Relaxed crystal structures

CuGeSi3As3 (R3m), relaxed in r2SCAN:
{"group": "R3m", "cell": {"a": 7.766, "c": 9.571}, "sites": [["Cu", "3a", 0, 0, 0], ["Si", "9b", 0.1636, 0.8364, 0.3356], ["Ge", "3a", 0, 0, 0.2388], ["As", "9b", 0.1709, 0.8291, 0.5901]]}

CuGeSi3As3 (Cm), relaxed in r2SCAN:
{"group": "Cm", "cell": {"a": 7.799, "b": 7.773, "c": 6.726, "beta": 125.44}, "sites": [["Cu", "2a", 0, 0, 0], ["Si", "2a", 0.5059, 0, 0.0068], ["Si", "4b", 0.5062, 0.247, 0.498], ["Ge", "2a", 0.3643, 0, 0.2377], ["As", "2a", 0.8805, 0, 0.2471], ["As", "4b", 0.8871, 0.2481, 0.7595]]}

CuGeSiBAs4 (I-4), relaxed in r2SCAN:
{"group": "I-4", "cell": {"a": 5.356, "c": 10.643}, "sites": [["Cu", "2a", 0, 0, 0], ["Si", "2b", 0, 0, 0.5], ["B", "2c", 0, 0.5, 0.25], ["Ge", "2d", 0, 0.5, 0.75], ["As", "8g", 0.2171, 0.2746, 0.1276]]}

CuGaGeSiAs4 (I-4), relaxed in r2SCAN:
{"group": "I-4", "cell": {"a": 5.579, "c": 11.085}, "sites": [["Cu", "2a", 0, 0, 0], ["Ge", "2b", 0, 0, 0.5], ["Ga", "2c", 0, 0.5, 0.25], ["Si", "2d", 0, 0.5, 0.75], ["As", "8g", 0.2497, 0.2354, 0.1226]]}

CuAlSi2As4 (Pc), relaxed in r2SCAN:
{"group": "Pc", "cell": {"a": 7.838, "b": 6.711, "c": 12.814, "beta": 89.96}, "sites": [["Cu", "2a", 0, 0.6623, 0], ["Si", "2a", 0.5001, 0.6546, -0.0016], ["Al", "2a", 0.2498, 0.1639, -0.0005], ["Si", "2a", 0.7494, 0.1593, -0.0011], ["Cu", "2a", 0.4993, -0.0051, 0.251], ["Si", "2a", 0.0003, -0.0022, 0.2498], ["Al", "2a", 0.7503, 0.4961, 0.2492], ["Si", "2a", 0.2491, 0.497, 0.2497], ["As", "2a", 0.0072, 0.6689, 0.1845], ["As", "2a", 0.4922, 0.6644, 0.1845], ["As", "2a", 0.2509, 0.1622, 0.1929], ["As", "2a", 0.749, 0.1491, 0.186], ["As", "2a", 0.5061, 0.0121, 0.4346], ["As", "2a", -0.0067, 0.0099, 0.4347], ["As", "2a", 0.752, 0.5042, 0.4412], ["As", "2a", 0.2478, 0.4927, 0.4343]]}
